Relaxed surfaces of La3Rh2 (R-3)

Miller indices refer to the conventional cell with roughly a = 9.0 Å, c = 17.2 Å. A slab's termination, or an adsorbate's site, needn't be the most stable one. Unless it was free, the lattice is the bulk crystal's, which may come from another functional.

A (11-20) slab (36 La and 24 Rh atoms), relaxed in RPBE with the first 22 atoms held:
60
Lattice="12.0031 0 0 3.6861 15.1762 0 0 0 24.7558" pbc="T T F"
Rh 4.323 4.26 10.718
Rh 6.167 11.848 10.718
La 1.847 6.131 11.084
La 3.691 13.719 11.084
La 10.323 4.198 11.349
La 12.166 11.786 11.349
Rh 8.289 6.433 11.427
Rh 10.132 14.021 11.427
La 8.611 0.714 12.378
La 6.923 3.794 12.378
La 5.235 6.874 12.378
La 10.454 8.302 12.378
La 8.766 11.382 12.378
La 7.078 14.462 12.378
Rh 5.558 1.155 13.328
Rh 7.401 8.744 13.328
La 3.524 3.39 13.407
La 5.367 10.979 13.407
La 11.999 1.457 13.672
La 13.842 9.045 13.672
Rh 9.523 3.328 14.038
Rh 11.366 10.917 14.038
La 4.27 14.213 7.794
La 10.108 2.919 7.93
La 12.087 10.542 8.03
La 12.265 14.646 8.859
La 10.524 7.095 8.984
Rh 13.949 12.354 9.028
Rh 11.887 4.717 9.146
La 8.48 12.682 9.142
La 6.616 5.164 9.197
Rh 6.18 14.649 9.469
Rh 10.919 0.882 9.676
Rh 4.752 7.378 9.739
Rh 10.042 10.066 9.715
Rh 8.126 2.379 9.778
La 1.486 2.242 9.89
La 3.426 9.832 9.908
La 5.342 1.474 10.142
La 7.156 9.024 10.114
Rh 12.735 8.764 10.559
Rh 2.954 6.412 14.197
La 8.533 6.152 14.642
La 10.347 13.702 14.614
La 12.263 5.344 14.848
La 14.203 12.934 14.866
Rh 5.647 5.11 15.041
Rh 10.937 7.799 15.017
Rh 7.563 12.797 14.978
Rh 4.77 14.294 15.08
Rh 9.509 0.527 15.287
La 7.21 2.494 15.613
La 9.073 10.012 15.559
Rh 3.803 10.459 15.61
Rh 1.741 2.822 15.727
La 5.165 8.081 15.772
La 3.424 0.531 15.897
La 3.602 4.634 16.726
La 5.582 12.257 16.825
La 11.419 0.963 16.962

A (11-20) slab with CO added as an adsorbate (1 C, 36 La, 1 O and 24 Rh atoms), relaxed in RPBE with the first 33 atoms held:
62
Lattice="12.0031 0 0 3.6861 15.1762 0 0 0 24.7558" pbc="T T F"
La 4.27 14.213 6.544
La 10.108 2.919 6.68
La 12.087 10.542 6.78
La 12.265 14.646 7.609
La 10.524 7.095 7.734
Rh 13.949 12.354 7.778
Rh 11.887 4.717 7.896
La 6.616 5.164 7.947
La 8.48 12.682 7.892
Rh 6.18 14.649 8.219
Rh 10.919 0.882 8.426
Rh 8.126 2.379 8.528
Rh 4.752 7.378 8.489
Rh 10.042 10.066 8.465
La 1.486 2.242 8.64
La 3.426 9.832 8.658
La 5.342 1.474 8.892
La 7.156 9.024 8.864
Rh 12.735 8.764 9.309
Rh 4.323 4.26 9.468
Rh 6.167 11.848 9.468
La 1.847 6.131 9.834
La 3.691 13.719 9.834
La 10.323 4.198 10.099
La 12.166 11.786 10.099
Rh 8.289 6.433 10.177
Rh 10.132 14.021 10.177
La 8.611 0.714 11.128
La 6.923 3.794 11.128
La 5.235 6.874 11.128
La 10.454 8.302 11.128
La 8.766 11.382 11.128
La 7.078 14.462 11.128
La 3.589 3.275 12.118
Rh 7.59 8.747 12.067
La 5.476 10.916 12.131
Rh 5.612 1.006 12.256
La 12.052 1.403 12.285
Rh 9.448 3.08 12.844
Rh 3.046 6.149 12.797
Rh 11.275 10.989 12.847
La 13.56 8.76 13.174
La 8.46 6.089 13.436
La 10.42 13.639 13.424
Rh 5.742 5.015 13.619
La 14.23 12.869 13.585
Rh 10.703 7.728 13.819
Rh 7.519 12.756 13.763
Rh 4.79 14.265 13.804
La 12.405 5.278 13.856
Rh 9.532 0.358 14.011
Rh 3.791 10.462 14.229
La 7.253 2.425 14.378
Rh 1.664 2.488 14.392
La 9.031 10.013 14.364
La 3.522 0.371 14.655
La 4.9 7.873 14.696
C 2.317 6.605 14.844
La 3.448 4.471 15.612
La 5.529 12.203 15.577
La 11.449 0.888 15.66
O 3.214 6.815 15.915

A (11-20) slab with CO added as an adsorbate (1 C, 36 La, 1 O and 24 Rh atoms), relaxed in RPBE with the first 33 atoms held:
62
Lattice="12.0031 0 0 3.6861 15.1762 0 0 0 24.7558" pbc="T T F"
La 4.27 14.213 6.544
La 10.108 2.919 6.68
La 12.087 10.542 6.78
La 12.265 14.646 7.609
La 10.524 7.095 7.734
Rh 13.949 12.354 7.778
Rh 11.887 4.717 7.896
La 6.616 5.164 7.947
La 8.48 12.682 7.892
Rh 6.18 14.649 8.219
Rh 10.919 0.882 8.426
Rh 8.126 2.379 8.528
Rh 4.752 7.378 8.489
Rh 10.042 10.066 8.465
La 1.486 2.242 8.64
La 3.426 9.832 8.658
La 5.342 1.474 8.892
La 7.156 9.024 8.864
Rh 12.735 8.764 9.309
Rh 4.323 4.26 9.468
Rh 6.167 11.848 9.468
La 1.847 6.131 9.834
La 3.691 13.719 9.834
La 10.323 4.198 10.099
La 12.166 11.786 10.099
Rh 8.289 6.433 10.177
Rh 10.132 14.021 10.177
La 8.611 0.714 11.128
La 6.923 3.794 11.128
La 5.235 6.874 11.128
La 10.454 8.302 11.128
La 8.766 11.382 11.128
La 7.078 14.462 11.128
La 3.551 3.365 12.052
La 5.441 10.972 12.14
Rh 5.592 1.085 12.218
La 12.063 1.418 12.166
Rh 7.355 8.694 12.345
Rh 11.186 10.888 12.791
La 13.666 8.878 12.918
Rh 9.647 2.597 13.081
Rh 2.949 6.36 13.08
La 8.507 6.127 13.422
La 10.335 13.675 13.42
La 12.245 5.211 13.57
La 14.28 13.003 13.646
Rh 5.7 5.129 13.701
Rh 7.521 12.819 13.727
Rh 10.836 7.645 13.794
Rh 4.795 14.361 13.771
Rh 1.751 2.795 14.323
Rh 3.817 10.516 14.334
La 7.107 2.477 14.39
La 9.033 10.018 14.38
Rh 9.094 0.214 14.496
La 3.483 0.546 14.637
La 5.25 8.153 14.553
La 3.601 4.732 15.409
La 11.583 1.256 15.52
La 5.565 12.316 15.573
C 12.299 14.475 16.035
O 12.013 13.997 17.08

A (11-20) slab with CO added as an adsorbate (1 C, 36 La, 1 O and 24 Rh atoms), relaxed in RPBE with the first 33 atoms held:
62
Lattice="12.0031 0 0 3.6861 15.1762 0 0 0 24.7558" pbc="T T F"
La 4.27 14.213 6.544
La 10.108 2.919 6.68
La 12.087 10.542 6.78
La 12.265 14.646 7.609
La 10.524 7.095 7.734
Rh 13.949 12.354 7.778
Rh 11.887 4.717 7.896
La 6.616 5.164 7.947
La 8.48 12.682 7.892
Rh 6.18 14.649 8.219
Rh 10.919 0.882 8.426
Rh 8.126 2.379 8.528
Rh 4.752 7.378 8.489
Rh 10.042 10.066 8.465
La 1.486 2.242 8.64
La 3.426 9.832 8.658
La 5.342 1.474 8.892
La 7.156 9.024 8.864
Rh 12.735 8.764 9.309
Rh 4.323 4.26 9.468
Rh 6.167 11.848 9.468
La 1.847 6.131 9.834
La 3.691 13.719 9.834
La 10.323 4.198 10.099
La 12.166 11.786 10.099
Rh 8.289 6.433 10.177
Rh 10.132 14.021 10.177
La 8.611 0.714 11.128
La 6.923 3.794 11.128
La 5.235 6.874 11.128
La 10.454 8.302 11.128
La 8.766 11.382 11.128
La 7.078 14.462 11.128
Rh 5.742 1.133 12.091
La 3.546 3.346 12.074
La 5.425 11.021 12.175
La 12.022 1.468 12.283
Rh 7.372 8.684 12.33
Rh 9.506 3.205 12.798
Rh 11.133 10.856 12.812
La 13.68 8.851 12.927
Rh 2.924 6.298 13.021
Rh 4.784 14.168 12.999
La 8.512 6.106 13.422
La 12.179 5.219 13.549
La 10.269 13.723 13.464
Rh 5.656 5.073 13.74
Rh 7.539 12.79 13.685
Rh 10.881 7.704 13.78
La 14.28 13.104 13.919
Rh 9.227 0.534 13.988
La 7.065 2.451 14.377
Rh 1.664 2.877 14.357
La 9.034 10.034 14.382
Rh 3.811 10.323 14.418
La 5.248 8.084 14.533
La 2.962 0.377 14.75
C 4.086 14.124 15.207
La 3.542 4.687 15.414
La 11.299 1.077 15.706
La 5.474 12.177 15.734
O 4.957 14.633 16.237

A (11-20) slab (36 La and 24 Rh atoms), relaxed in RPBE with the first 33 atoms held:
60
Lattice="12.0031 0 0 3.6861 15.1762 0 0 0 24.7558" pbc="T T F"
La 4.27 14.213 6.544
La 10.108 2.919 6.68
La 12.087 10.542 6.78
La 12.265 14.646 7.609
La 10.524 7.095 7.734
Rh 13.949 12.354 7.778
Rh 11.887 4.717 7.896
La 6.616 5.164 7.947
La 8.48 12.682 7.892
Rh 6.18 14.649 8.219
Rh 10.919 0.882 8.426
Rh 8.126 2.379 8.528
Rh 4.752 7.378 8.489
Rh 10.042 10.066 8.465
La 1.486 2.242 8.64
La 3.426 9.832 8.658
La 5.342 1.474 8.892
La 7.156 9.024 8.864
Rh 12.735 8.764 9.309
Rh 4.323 4.26 9.468
Rh 6.167 11.848 9.468
La 1.847 6.131 9.834
La 3.691 13.719 9.834
La 10.323 4.198 10.099
La 12.166 11.786 10.099
Rh 8.289 6.433 10.177
Rh 10.132 14.021 10.177
La 8.611 0.714 11.128
La 6.923 3.794 11.128
La 5.235 6.874 11.128
La 10.454 8.302 11.128
La 8.766 11.382 11.128
La 7.078 14.462 11.128
La 3.535 3.355 12.049
La 5.432 10.956 12.135
Rh 5.616 1.055 12.251
La 12.079 1.406 12.262
Rh 7.377 8.688 12.329
Rh 9.476 3.159 12.815
Rh 11.223 10.925 12.805
La 13.681 8.834 12.908
Rh 2.933 6.32 13.041
La 8.513 6.108 13.407
La 10.378 13.683 13.407
La 12.207 5.173 13.564
La 14.248 12.924 13.597
Rh 5.677 5.085 13.715
Rh 7.546 12.793 13.743
Rh 4.807 14.297 13.742
Rh 10.876 7.667 13.78
Rh 9.546 0.439 13.998
Rh 3.845 10.462 14.344
La 7.199 2.454 14.376
Rh 1.732 2.735 14.357
La 9.063 10.019 14.376
La 3.494 0.529 14.633
La 5.273 8.111 14.553
La 3.578 4.666 15.388
La 11.477 0.977 15.606
La 5.599 12.279 15.563
